Relaxed structures from a DFT study of an ordered monolayer of the alkene C13H26 (Si-H* + R-CH=CH2 → Si-CH2CH2R*, R = undecyl) on Si(111), with one H on each top Si atom

They can include metastable forms, forms that only their symmetry keeps from distorting, and reference structures, such as a clean host or a free molecule. Many lattices were held, and may come from another functional. Learned potentials proposed many of the starting structures, and made any amorphous part.

A slab (26 C, 62 H and 30 Si atoms), relaxed in rev-vdW-DF2 with the first 15 atoms held:
118
Lattice="-7.6874 6.6574 0 -5.7655 -3.3287 0 0 0 48" pbc="T T F"
H -3.844 -2.219 1
H -9.609 1.11 1
H -5.766 1.11 1
H -1.922 1.11 1
H -7.687 4.438 1
Si -3.844 -2.219 2.496
Si -9.609 1.11 2.496
Si -5.766 1.11 2.496
Si -1.922 1.11 2.496
Si -7.687 4.438 2.496
Si -7.687 0 3.28
Si -3.844 0 3.28
Si 0 0 3.28
Si -9.609 3.329 3.28
Si -5.766 3.329 3.28
Si -5.767 -3.315 5.634
Si -7.683 -0.011 5.642
Si -3.854 0.001 5.641
Si -9.611 3.322 5.632
Si -5.768 3.331 5.637
Si -11.542 2.226 6.424
Si -7.686 2.21 6.417
Si -3.847 2.222 6.437
Si -9.607 5.547 6.397
Si -5.763 -1.108 6.477
Si -9.605 5.538 8.738
Si -11.547 2.242 8.779
Si -7.672 2.197 8.767
Si -3.855 2.219 8.798
Si -5.742 -1.111 8.859
Si -9.627 1.132 9.52
Si -1.93 1.086 9.541
Si -7.692 4.418 9.522
Si -5.758 1.12 9.629
Si -11.478 4.444 9.61
H -2.008 0.992 11.045
H -9.691 1.212 11.025
H -7.732 4.366 11.031
H -7.742 0.163 11.344
C -5.859 1.248 11.538
C -11.332 4.49 11.52
H -5.611 -3.073 11.613
H -3.8 -1.114 11.825
H -6.063 2.314 11.759
H -10.297 4.233 11.815
H -4.878 1.025 11.995
C -6.978 0.359 12.119
H -12.004 2.529 12.164
C -12.359 3.576 12.2
H -6.571 -0.635 12.371
H -9.606 0.078 12.814
H -7.998 1.997 13.084
H -1.309 0.055 13.246
C -7.705 0.955 13.327
C -5.041 -2.706 13.638
H -5.177 -1.608 13.702
C -8.963 0.17 13.709
H -2.926 2.463 13.993
C -0.573 -0.065 14.066
H -5.978 3.612 14.129
H -7.017 1.026 14.191
H -8.097 5.501 14.161
H -11.9 3.71 14.333
H -9.915 1.895 14.603
H -3.215 0.108 14.666
C -9.772 0.82 14.834
C -5.375 3.502 15.052
H -5.246 2.412 15.202
H -7.021 -1.741 15.278
C -1.202 0.483 15.345
H -8.138 3.601 15.546
C -2.606 -0.076 15.575
H -2.552 -1.178 15.678
H -9.193 0.79 15.777
H -5.326 0.132 16.048
H -6.262 5.181 16.095
H -0.558 0.266 16.219
C -6.145 4.088 16.237
C -7.518 3.453 16.453
H -7.401 2.357 16.559
H -3.387 1.615 16.676
C -3.329 0.514 16.783
H -10.249 3.543 16.941
C -4.734 -0.058 16.966
H -4.669 -1.16 17.055
H -5.539 3.97 17.157
H -7.472 0.083 17.442
H -8.364 5.098 17.582
H -2.732 0.332 17.698
C -8.265 4 17.671
C -9.649 3.382 17.859
H -9.549 2.284 17.96
H -5.57 1.603 18.079
C -5.482 0.503 18.175
H -12.382 3.509 18.279
H -6.777 -1.209 18.425
C -6.87 -0.108 18.353
H -7.658 3.825 18.582
H -9.597 -0.007 18.804
H -2.816 -1.626 18.975
H -4.883 0.328 19.09
C -10.416 3.93 19.063
C -11.811 3.32 19.208
H -11.72 2.221 19.284
H -7.716 1.516 19.511
C -7.625 0.413 19.575
C -9.014 -0.206 19.723
H -3.149 2.023 19.781
H -9.833 3.746 19.987
C -4.904 -2.805 20.408
H -5.018 -1.709 20.354
H -0.147 0.083 20.462
H -7.032 0.21 20.488
C -9.784 0.303 20.94
H -9.907 1.398 20.903
H -5.023 3.184 21
H -12.072 3.62 21.352
H -9.253 0.061 21.874

A slab (26 C, 62 H and 30 Si atoms), relaxed in rev-vdW-DF2 with the first 15 atoms held:
118
Lattice="-7.6874 6.6574 0 -5.7655 -3.3287 0 0 0 48" pbc="T T F"
H -3.844 -2.219 1
H -9.609 1.11 1
H -5.766 1.11 1
H -1.922 1.11 1
H -7.687 4.438 1
Si -3.844 -2.219 2.496
Si -9.609 1.11 2.496
Si -5.766 1.11 2.496
Si -1.922 1.11 2.496
Si -7.687 4.438 2.496
Si -7.687 0 3.28
Si -3.844 0 3.28
Si 0 0 3.28
Si -9.609 3.329 3.28
Si -5.766 3.329 3.28
Si -7.694 -0.012 5.641
Si -3.845 -0.002 5.641
Si -9.613 3.337 5.622
Si -5.758 3.325 5.633
Si -0.014 0.007 5.65
Si -11.528 2.225 6.401
Si -7.692 2.22 6.384
Si -5.762 -1.097 6.454
Si -3.848 2.208 6.463
Si -9.621 5.539 6.456
Si -11.508 2.221 8.745
Si -7.666 2.209 8.719
Si -5.731 -1.096 8.821
Si -3.849 2.194 8.84
Si -9.623 5.509 8.828
Si -9.586 1.113 9.518
Si -1.888 1.086 9.544
Si -7.65 4.429 9.497
Si -5.797 1.129 9.649
Si -11.54 4.386 9.646
H -9.574 1.153 11.025
H -7.563 4.459 11.001
H -1.837 1.04 11.051
C -4.192 -2.337 11.539
C -6.275 1.416 11.494
H -6.497 2.501 11.542
H -5.292 -2.462 11.582
H -7.26 0.915 11.59
H -3.991 -1.317 11.914
H -3.559 1.85 11.86
H -9.141 3.59 11.968
H -11.252 2.287 12.059
C -11.22 3.306 12.487
H -5.15 -0.046 12.617
C -5.392 1.027 12.674
C -4.101 1.826 12.822
C -9.789 3.685 12.857
H -7.076 -1.379 13.142
H -4.337 2.883 13.061
H -9.768 4.762 13.127
H -11.828 3.259 13.414
H -3.008 0.161 13.641
H -5.981 1.138 13.604
H -7.131 3.438 13.582
H -9.062 1.824 13.715
C -3.202 1.222 13.9
C -9.18 2.886 14.011
C -7.627 -1.408 14.102
H -7.795 -0.351 14.39
C -7.827 3.459 14.443
H -4.835 -1.437 14.484
H -7.959 4.532 14.69
H -0.86 0.164 14.858
H -3.749 1.195 14.862
H -9.876 2.889 14.873
H -5.171 3.352 15.078
C -6.778 -2.11 15.164
C -5.419 -1.464 15.423
H -7.053 1.678 15.413
C -7.174 2.757 15.634
H -5.564 -0.406 15.718
H -10.341 5.123 15.839
C -5.812 3.361 15.982
H -1.582 1.175 16.113
H -12.157 3.415 16.206
H -5.945 4.432 16.239
C -4.612 -2.184 16.502
H -8.859 -0.093 16.473
H -7.844 2.81 16.513
C -3.249 -1.549 16.773
H -4.953 1.586 16.876
H -3.391 -0.486 17.053
C -5.074 2.66 17.121
H -8.186 5.093 17.275
H -5.197 -2.211 17.442
C -9.467 -0.056 17.398
H -9.588 1.02 17.634
H -9.983 3.342 17.576
H -6.731 -0.182 17.836
C -10.149 4.396 17.873
H -5.688 2.69 18.041
C -8.807 5.052 18.191
H -2.835 1.512 18.309
C -8.703 -0.737 18.533
H -1.29 -0.551 18.486
H -6.051 5.057 18.731
C -7.318 -0.139 18.775
H -10.763 4.357 18.794
H -7.421 0.938 19.015
H -7.863 3.285 19
H -4.548 -0.259 19.206
C -8.033 4.337 19.3
H -3.533 2.652 19.465
H -6.433 -1.907 19.645
C -6.696 5.004 19.624
C -6.539 -0.833 19.892
H -12.612 2.709 19.98
C -5.158 -0.221 20.124
H -8.661 4.295 20.21
H -5.241 0.839 20.417
H -6.145 4.458 20.406
H -7.129 -0.794 20.826
H -4.604 -0.747 20.918

A slab (10 H and 30 Si atoms), relaxed in rev-vdW-DF2 with the first 15 atoms held:
40
Lattice="-7.6874 6.6574 0 -5.7655 -3.3287 0 0 0 48" pbc="T T F"
H -3.844 -2.219 1
H -9.609 1.11 1
H -5.766 1.11 1
H -1.922 1.11 1
H -7.687 4.438 1
Si -3.844 -2.219 2.496
Si -9.609 1.11 2.496
Si -5.766 1.11 2.496
Si -1.922 1.11 2.496
Si -7.687 4.438 2.496
Si -7.687 0 3.28
Si -3.844 0 3.28
Si 0 0 3.28
Si -9.609 3.329 3.28
Si -5.766 3.329 3.28
Si -7.688 0 5.637
Si -3.844 0 5.637
Si -0.001 0 5.637
Si -9.61 3.328 5.637
Si -5.766 3.328 5.637
Si -5.765 -1.109 6.432
Si -1.922 -1.11 6.431
Si -11.531 2.219 6.433
Si -7.687 2.219 6.431
Si -3.843 2.219 6.432
Si -5.767 -1.11 8.789
Si -1.923 -1.11 8.789
Si -11.532 2.218 8.791
Si -7.689 2.218 8.789
Si -3.845 2.218 8.791
Si -3.844 -2.219 9.56
Si -9.608 1.109 9.561
Si -5.766 1.109 9.56
Si -1.921 1.109 9.56
Si -7.688 4.437 9.56
H -3.843 -2.218 11.068
H -9.606 1.11 11.068
H -5.767 1.109 11.068
H -1.919 1.11 11.068
H -7.689 4.437 11.068
